Relaxed surfaces of Ca4Ta2O9 (P-3c1)

Miller indices refer to the conventional cell with roughly a = 5.6 Å, c = 14.8 Å. A slab's termination, or an adsorbate's site, needn't be the most stable one. Unless it was free, the lattice is the bulk crystal's, which may come from another functional.

A (0001) slab (8 Ca, 18 O and 4 Ta atoms), relaxed in r2SCAN:
30
Lattice="5.6238 0 0 -2.8119 4.8704 0 0 0 29.0338" pbc="T T F"
Ca 0 3.247 7.842
O 1.674 0.101 8.458
O 4.699 1.4 8.458
O 2.062 3.37 8.458
Ta 0 0 9.353
Ca 2.812 1.623 9.819
O 4.134 0.041 10.843
O 0.78 1.27 10.843
O 3.522 3.559 10.843
Ca 0 3.247 11.671
Ta 0 0 12.373
O -0.656 1.577 13.221
O 1.774 3.513 13.221
O -1.118 4.65 13.221
Ca 2.812 1.623 14.113
Ca 0 3.247 14.92
O 3.929 0.22 15.813
O 1.038 1.357 15.813
O 3.468 3.293 15.813
Ta 0 0 16.66
Ca 2.812 1.623 17.363
O -0.71 1.311 18.191
O 2.031 3.6 18.191
O -1.322 4.83 18.191
Ca 0 3.247 19.215
Ta 0 0 19.681
O 0.75 1.5 20.576
O -1.888 3.471 20.576
O 1.138 4.77 20.576
Ca 2.812 1.623 21.192
